Relaxed structures from a DFT study of the 1/2⟨111⟩ edge dislocation in W (Im-3m)

They can include metastable forms and reference structures, such as a clean host or a free molecule. Learned potentials proposed many of the starting structures, and made any amorphous part.

A clean dipole's atoms and cell (W609), relaxed in PBEsol:
609
Lattice="39.8152 0 0 0.5104 31.2345 -2.5757 0 0 7.7272" pbc="T T T"
W 1.426 15.635 -1.289
W 20.014 15.659 -1.287
W 4.068 15.768 -1.292
W 17.374 15.794 -1.284
W 6.719 15.887 -1.293
W 14.722 15.908 -1.284
W 9.384 15.964 -1.291
W 12.056 15.972 -1.287
W 30.627 19.691 -1.289
W 28.02 19.771 -1.308
W 33.235 19.757 -1.268
W 25.418 19.933 -1.303
W 35.838 19.91 -1.271
W 22.792 20.085 -1.294
W 38.463 20.059 -1.281
W 1.3 20.186 -1.288
W 20.141 20.213 -1.288
W 3.975 20.296 -1.291
W 17.467 20.322 -1.285
W 6.666 20.385 -1.292
W 9.369 20.437 -1.29
W 12.075 20.444 -1.288
W 14.777 20.404 -1.286
W 28.872 24.331 -1.325
W 35.292 24.446 -1.261
W 25.952 24.469 -1.312
W 23.141 24.589 -1.302
W 38.109 24.56 -1.272
W 1.068 24.669 -1.283
W 20.37 24.701 -1.294
W 3.834 24.768 -1.288
W 6.593 24.849 -1.29
W 17.608 24.799 -1.29
W 9.348 24.901 -1.29
W 12.1 24.909 -1.289
W 14.853 24.873 -1.288
W 29.19 28.665 -1.289
W 32.063 28.656 -1.283
W 26.309 28.792 -1.287
W 34.943 28.768 -1.287
W 23.432 28.944 -1.289
W 37.818 28.91 -1.286
W 0.856 29.04 -1.286
W 20.579 29.083 -1.29
W 3.692 29.161 -1.288
W 17.744 29.209 -1.289
W 6.517 29.27 -1.289
W 9.326 29.346 -1.289
W 14.925 29.31 -1.289
W 12.124 29.362 -1.29
W 32.36 24.321 -1.249
W 8.658 9.211 -0.078
W 27.298 22.101 -0.065
W 1.205 0.017 0
W 4.057 0.145 0
W 18.257 0.112 -0.002
W 15.404 0.245 -0.002
W 6.907 0.267 -0.002
W 9.742 0.347 -0.003
W 12.566 0.339 0
W 26.897 4.13 0
W 29.673 4.089 0
W 32.449 4.1 0.001
W 24.11 4.214 0.001
W 35.23 4.159 0.001
W 21.306 4.324 0.003
W 38.024 4.252 -0.001
W 1.016 4.361 -0.004
W 3.843 4.482 -0.009
W 18.481 4.45 0.007
W 6.715 4.624 -0.009
W 15.612 4.599 0.005
W 9.676 4.772 0.009
W 12.659 4.761 -0.014
W 29.699 8.547 0
W 26.973 8.583 -0.001
W 32.428 8.554 0.002
W 35.155 8.603 0.003
W 24.253 8.656 -0.001
W 37.877 8.683 0.001
W 0.776 8.783 -0.005
W 21.542 8.754 0.004
W 3.464 8.896 -0.015
W 18.854 8.869 0.013
W 6.106 9.033 -0.042
W 16.209 9.009 0.038
W 11.153 9.291 0.003
W 29.721 13.018 -0.001
W 32.41 13.025 0.002
W 27.038 13.068 -0.003
W 35.092 13.086 0.003
W 24.37 13.163 -0.004
W 37.76 13.187 0.003
W 0.598 13.311 0.002
W 21.718 13.286 -0.002
W 3.239 13.445 -0.002
W 19.08 13.422 0.001
W 5.873 13.588 -0.004
W 16.449 13.569 0.004
W 8.512 13.707 -0.004
W 13.812 13.696 0.003
W 11.163 13.753 0
W 29.74 17.481 -0.002
W 32.392 17.493 0.002
W 27.094 17.567 -0.004
W 35.035 17.592 0.003
W 24.461 17.706 -0.004
W 37.669 17.732 0.002
W 0.492 17.87 -0.001
W 21.829 17.85 0
W 3.141 17.998 -0.003
W 19.186 17.983 0.002
W 5.803 18.108 -0.004
W 16.529 18.098 0.003
W 8.481 18.185 -0.003
W 11.169 18.212 -0.001
W 13.856 18.18 0.002
W 29.817 21.94 -0.041
W 24.705 22.266 -0.027
W 37.435 22.286 0.021
W 22.041 22.396 -0.01
W 40.11 22.406 0.007
W 3.003 22.51 0
W 19.342 22.507 -0.002
W 5.723 22.598 -0.003
W 16.627 22.597 0.001
W 8.449 22.659 -0.002
W 11.178 22.681 -0.001
W 13.905 22.659 0
W 31.111 26.416 -0.002
W 28.125 26.517 0
W 34.098 26.549 0.009
W 25.211 26.68 -0.007
W 36.992 26.699 0.009
W 22.361 26.819 -0.007
W 39.83 26.825 0.005
W 2.828 26.938 0.001
W 19.544 26.94 -0.003
W 5.627 27.037 -0.001
W 16.746 27.044 -0.001
W 8.411 27.11 -0.002
W 11.188 27.138 -0.001
W 13.963 27.114 -0.001
W 28.276 30.909 -0.001
W 31.103 30.868 0.001
W 33.932 30.924 0.002
W 25.432 31.022 0.002
W 36.779 31.037 0
W 22.577 31.16 0.001
W 39.631 31.165 -0.001
W 13.652 9.194 0.075
W 32.291 21.963 0.064
W 34.819 22.139 0.055
W 8.432 6.872 1.243
W 25.923 1.945 1.289
W 28.73 1.873 1.289
W 31.527 1.867 1.289
W 34.331 1.925 1.289
W 37.151 2.025 1.288
W 0.168 2.143 1.286
W 23.099 2.057 1.289
W 20.259 2.188 1.29
W 3.014 2.271 1.285
W 17.397 2.331 1.288
W 5.883 2.41 1.286
W 8.764 2.539 1.286
W 14.515 2.482 1.285
W 11.639 2.574 1.288
W 28.768 6.323 1.288
W 31.52 6.316 1.289
W 26.016 6.373 1.288
W 34.274 6.354 1.29
W 37.032 6.427 1.288
W 23.259 6.457 1.29
W 39.796 6.522 1.284
W 2.75 6.628 1.276
W 20.495 6.56 1.296
W 5.547 6.74 1.263
W 17.715 6.676 1.306
W 14.878 6.804 1.316
W 11.846 6.912 1.299
W 26.111 10.845 1.285
W 28.81 10.79 1.286
W 31.516 10.78 1.288
W 34.22 10.817 1.291
W 23.426 10.937 1.285
W 36.915 10.896 1.291
W 39.597 11 1.289
W 2.441 11.122 1.283
W 20.759 11.053 1.289
W 18.116 11.188 1.297
W 5.076 11.262 1.274
W 15.5 11.35 1.307
W 7.683 11.424 1.267
W 10.288 11.527 1.278
W 12.898 11.494 1.304
W 28.84 15.267 1.285
W 31.512 15.25 1.289
W 34.181 15.306 1.292
W 26.178 15.352 1.283
W 36.836 15.415 1.292
W 23.532 15.476 1.284
W 39.48 15.545 1.289
W 20.893 15.613 1.288
W 2.306 15.68 1.286
W 4.951 15.81 1.283
W 18.255 15.75 1.291
W 7.606 15.919 1.283
W 15.608 15.874 1.292
W 10.274 15.975 1.286
W 12.946 15.958 1.29
W 28.888 19.732 1.271
W 31.499 19.698 1.298
W 34.104 19.801 1.309
W 26.286 19.876 1.268
W 23.671 20.038 1.278
W 36.711 19.962 1.301
W 39.345 20.103 1.292
W 2.19 20.225 1.286
W 21.027 20.172 1.286
W 4.871 20.329 1.284
W 18.36 20.288 1.29
W 7.566 20.407 1.285
W 10.271 20.445 1.287
W 12.976 20.436 1.289
W 15.675 20.38 1.29
W 29.939 24.313 1.276
W 26.908 24.422 1.26
W 33.354 24.353 1.332
W 24.071 24.549 1.27
W 36.239 24.485 1.312
W 39.036 24.597 1.299
W 1.991 24.703 1.291
W 21.291 24.666 1.28
W 4.755 24.798 1.287
W 18.528 24.769 1.285
W 7.512 24.87 1.286
W 10.266 24.909 1.286
W 13.018 24.902 1.287
W 15.77 24.852 1.287
W 27.271 28.743 1.29
W 30.147 28.651 1.287
W 33.022 28.685 1.289
W 35.903 28.815 1.289
W 24.389 28.894 1.287
W 21.527 29.038 1.286
W 38.772 28.954 1.29
W 1.803 29.081 1.289
W 4.635 29.2 1.287
W 18.687 29.168 1.286
W 7.455 29.3 1.286
W 15.863 29.28 1.286
W 10.259 29.359 1.286
W 13.057 29.352 1.286
W 6.967 9.086 2.521
W 9.495 9.261 2.512
W 28.135 22.032 2.5
W 25.578 22.216 2.538
W 2.155 0.059 2.576
W 19.209 0.066 2.575
W 5.007 0.188 2.576
W 16.354 0.203 2.574
W 7.854 0.301 2.573
W 13.51 0.316 2.576
W 10.683 0.357 2.574
W 27.823 4.111 2.576
W 30.598 4.087 2.576
W 33.375 4.115 2.577
W 25.041 4.182 2.576
W 36.159 4.188 2.576
W 22.242 4.285 2.578
W 38.958 4.287 2.574
W 1.956 4.4 2.57
W 19.425 4.406 2.582
W 4.794 4.526 2.566
W 16.575 4.546 2.583
W 7.688 4.676 2.566
W 13.661 4.709 2.575
W 10.675 4.809 2.577
W 30.608 8.544 2.576
W 25.159 8.629 2.574
W 27.881 8.566 2.575
W 33.337 8.566 2.578
W 36.063 8.627 2.578
W 22.444 8.719 2.578
W 38.783 8.714 2.575
W 1.676 8.819 2.569
W 19.745 8.829 2.585
W 4.351 8.939 2.554
W 17.081 8.96 2.603
W 14.489 9.124 2.64
W 11.97 9.286 2.616
W 27.931 13.045 2.573
W 30.617 13.014 2.576
W 33.306 13.04 2.578
W 25.257 13.128 2.572
W 35.983 13.116 2.579
W 22.601 13.243 2.573
W 38.646 13.227 2.579
W 1.479 13.354 2.576
W 19.958 13.375 2.575
W 4.117 13.493 2.573
W 17.325 13.52 2.579
W 6.752 13.632 2.572
W 9.395 13.732 2.573
W 12.046 13.745 2.577
W 14.692 13.659 2.579
W 27.974 17.53 2.572
W 30.624 17.472 2.575
W 33.275 17.518 2.579
W 35.914 17.637 2.579
W 25.338 17.657 2.572
W 22.707 17.803 2.575
W 38.548 17.779 2.577
W 1.374 17.914 2.574
W 20.068 17.94 2.577
W 4.026 18.038 2.572
W 6.694 18.139 2.572
W 17.417 18.062 2.579
W 9.376 18.2 2.573
W 12.065 18.208 2.576
W 14.748 18.157 2.579
W 30.634 21.934 2.572
W 35.681 22.192 2.617
W 38.323 22.328 2.591
W 1.195 22.442 2.58
W 22.933 22.356 2.562
W 3.909 22.542 2.574
W 20.245 22.472 2.572
W 6.631 22.622 2.573
W 14.813 22.642 2.576
W 17.533 22.57 2.576
W 9.359 22.671 2.574
W 12.087 22.678 2.575
W 29.127 26.465 2.589
W 32.11 26.453 2.567
W 26.174 26.627 2.57
W 35.07 26.601 2.584
W 37.943 26.743 2.584
W 23.305 26.775 2.568
W 0.954 26.864 2.579
W 20.481 26.902 2.572
W 3.762 26.973 2.576
W 17.677 27.012 2.574
W 6.556 27.066 2.574
W 9.338 27.125 2.574
W 12.113 27.136 2.575
W 14.889 27.095 2.575
W 29.22 30.886 2.575
W 32.044 30.878 2.578
W 26.382 30.98 2.577
W 34.879 30.958 2.577
W 23.529 31.113 2.577
W 37.729 31.079 2.575
W 0.766 31.208 2.575
W 33.128 22.013 2.653
W 3.678 6.665 3.848
W 6.494 6.779 3.836
W 9.425 6.904 3.824
W 5.948 11.315 3.847
W 8.551 11.468 3.844
W 27.152 19.819 3.843
W 27.882 24.369 3.826
W 25.007 24.51 3.842
W 26.861 1.915 3.865
W 29.662 1.863 3.865
W 32.46 1.879 3.865
W 24.042 2.017 3.865
W 35.27 1.955 3.865
W 21.208 2.143 3.865
W 38.094 2.064 3.863
W 1.115 2.185 3.861
W 3.968 2.315 3.861
W 18.354 2.282 3.864
W 15.477 2.433 3.863
W 6.843 2.457 3.862
W 9.723 2.569 3.858
W 12.596 2.56 3.864
W 29.686 6.316 3.864
W 32.438 6.324 3.865
W 24.179 6.426 3.865
W 26.934 6.352 3.864
W 35.193 6.375 3.865
W 21.417 6.524 3.869
W 37.952 6.457 3.863
W 0.903 6.556 3.858
W 18.645 6.637 3.877
W 15.834 6.757 3.887
W 12.914 6.895 3.9
W 27.01 10.822 3.861
W 29.712 10.781 3.863
W 32.418 10.788 3.865
W 35.12 10.839 3.867
W 24.32 10.903 3.86
W 37.811 10.928 3.867
W 0.671 11.039 3.863
W 21.646 11.012 3.863
W 18.994 11.141 3.87
W 3.323 11.166 3.856
W 16.369 11.293 3.878
W 11.159 11.534 3.864
W 13.766 11.454 3.883
W 27.064 15.318 3.859
W 29.73 15.253 3.862
W 32.403 15.261 3.866
W 35.067 15.338 3.869
W 24.413 15.432 3.859
W 37.718 15.457 3.867
W 0.545 15.59 3.864
W 21.773 15.567 3.862
W 3.187 15.724 3.86
W 19.134 15.705 3.866
W 16.491 15.835 3.868
W 5.834 15.85 3.858
W 8.494 15.945 3.86
W 13.835 15.937 3.867
W 11.165 15.977 3.863
W 29.756 19.704 3.852
W 32.367 19.721 3.88
W 34.97 19.854 3.884
W 24.545 19.987 3.851
W 37.585 20.012 3.874
W 0.414 20.145 3.866
W 21.911 20.129 3.86
W 3.081 20.262 3.861
W 19.251 20.252 3.865
W 5.768 20.359 3.86
W 8.467 20.425 3.861
W 11.173 20.447 3.863
W 13.877 20.422 3.865
W 16.571 20.353 3.866
W 31.258 24.313 3.877
W 34.332 24.401 3.897
W 37.177 24.522 3.884
W 22.215 24.628 3.853
W 39.96 24.633 3.872
W 2.912 24.736 3.865
W 19.448 24.736 3.859
W 5.674 24.825 3.862
W 16.689 24.827 3.862
W 8.43 24.888 3.862
W 11.183 24.912 3.862
W 13.935 24.89 3.863
W 31.105 28.649 3.867
W 28.231 28.701 3.866
W 33.981 28.723 3.864
W 25.348 28.843 3.863
W 36.862 28.863 3.865
W 22.478 28.991 3.862
W 39.723 28.998 3.866
W 2.748 29.122 3.865
W 19.632 29.126 3.862
W 5.576 29.236 3.862
W 16.803 29.246 3.862
W 8.392 29.326 3.862
W 13.99 29.335 3.862
W 11.192 29.364 3.861
W 17.305 0.158 5.149
W 8.799 0.329 5.148
W 11.624 0.354 5.15
W 0.078 4.324 5.149
W 2.898 4.44 5.144
W 5.751 4.573 5.142
W 8.67 4.726 5.149
W 11.657 4.803 5.143
W 39.688 8.748 5.149
W 2.573 8.857 5.141
W 5.235 8.984 5.121
W 7.823 9.147 5.082
W 10.341 9.291 5.115
W 28.825 13.029 5.149
W 26.147 13.095 5.148
W 23.484 13.202 5.148
W 4.995 13.54 5.147
W 7.631 13.672 5.148
W 10.279 13.749 5.15
W 28.856 17.501 5.149
W 26.216 17.61 5.148
W 23.584 17.755 5.149
W 2.257 17.957 5.149
W 4.914 18.074 5.147
W 7.587 18.164 5.148
W 10.272 18.209 5.15
W 28.97 21.977 5.085
W 26.44 22.162 5.1
W 23.82 22.312 5.132
W 21.144 22.435 5.145
W 4.815 22.572 5.149
W 7.54 22.643 5.149
W 27.145 26.571 5.145
W 24.256 26.729 5.143
W 21.419 26.862 5.146
W 18.61 26.977 5.149
W 7.484 27.09 5.15
W 10.263 27.135 5.15
W 20.162 0.019 5.151
W 3.106 0.103 5.152
W 5.958 0.229 5.151
W 14.456 0.284 5.151
W 28.749 4.097 5.152
W 31.523 4.09 5.153
W 34.302 4.135 5.153
W 23.177 4.248 5.153
W 25.97 4.154 5.152
W 37.091 4.219 5.151
W 20.367 4.364 5.156
W 17.53 4.497 5.159
W 14.641 4.655 5.157
W 31.518 8.547 5.152
W 26.066 8.604 5.15
W 28.79 8.554 5.151
W 34.246 8.582 5.154
W 23.348 8.686 5.152
W 36.971 8.653 5.153
W 20.642 8.79 5.157
W 17.966 8.913 5.17
W 15.347 9.064 5.202
W 12.816 9.248 5.217
W 31.514 13.016 5.153
W 34.2 13.06 5.154
W 36.873 13.15 5.155
W 20.837 13.33 5.15
W 39.53 13.268 5.154
W 2.36 13.399 5.151
W 18.202 13.471 5.153
W 15.571 13.616 5.155
W 12.93 13.724 5.154
W 31.508 17.476 5.153
W 34.155 17.552 5.155
W 36.792 17.685 5.155
W 39.427 17.825 5.152
W 20.949 17.896 5.152
W 18.302 18.024 5.154
W 15.64 18.13 5.155
W 12.961 18.197 5.153
W 31.446 21.934 5.188
W 33.964 22.077 5.22
W 36.551 22.241 5.181
W 39.214 22.368 5.162
W 2.099 22.477 5.153
W 18.438 22.539 5.15
W 15.721 22.621 5.152
W 10.268 22.678 5.15
W 12.996 22.671 5.152
W 30.129 26.422 5.159
W 33.116 26.499 5.153
W 36.035 26.652 5.16
W 38.888 26.785 5.158
W 1.893 26.901 5.154
W 4.695 27.006 5.151
W 13.038 27.128 5.151
W 15.816 27.072 5.151
W 27.33 30.942 5.152
W 30.163 30.871 5.153
W 32.987 30.896 5.155
W 35.828 30.996 5.152
W 24.481 31.067 5.153
W 38.68 31.122 5.151
W 21.624 31.207 5.152
W 27.796 1.891 6.441
W 30.594 1.861 6.441
W 33.394 1.899 6.441
W 24.984 1.979 6.44
W 36.21 1.989 6.44
W 22.154 2.099 6.441
W 39.038 2.103 6.438
W 2.063 2.227 6.437
W 19.308 2.234 6.441
W 4.924 2.362 6.437
W 16.438 2.382 6.439
W 7.805 2.502 6.439
W 13.555 2.524 6.437
W 10.681 2.576 6.435
W 27.851 6.335 6.439
W 30.603 6.314 6.44
W 33.356 6.337 6.441
W 25.098 6.398 6.44
W 36.112 6.4 6.44
W 22.338 6.489 6.443
W 38.874 6.489 6.438
W 1.826 6.591 6.431
W 19.571 6.598 6.449
W 4.609 6.702 6.419
W 7.454 6.824 6.406
W 10.527 6.912 6.425
W 27.909 10.803 6.437
W 30.614 10.778 6.439
W 33.319 10.8 6.441
W 25.215 10.873 6.436
W 36.018 10.866 6.443
W 22.535 10.974 6.438
W 38.705 10.963 6.442
W 1.557 11.08 6.437
W 19.876 11.096 6.443
W 4.201 11.212 6.429
W 6.817 11.371 6.419
W 9.42 11.504 6.423
W 30.621 15.248 6.439
W 27.951 15.289 6.435
W 33.292 15.28 6.443
W 25.295 15.39 6.434
W 35.952 15.375 6.444
W 22.652 15.521 6.437
W 38.599 15.5 6.442
W 16.779 6.716 6.461
W 13.903 6.856 6.477
W 17.241 11.239 6.451
W 14.635 11.407 6.46
W 12.03 11.522 6.45
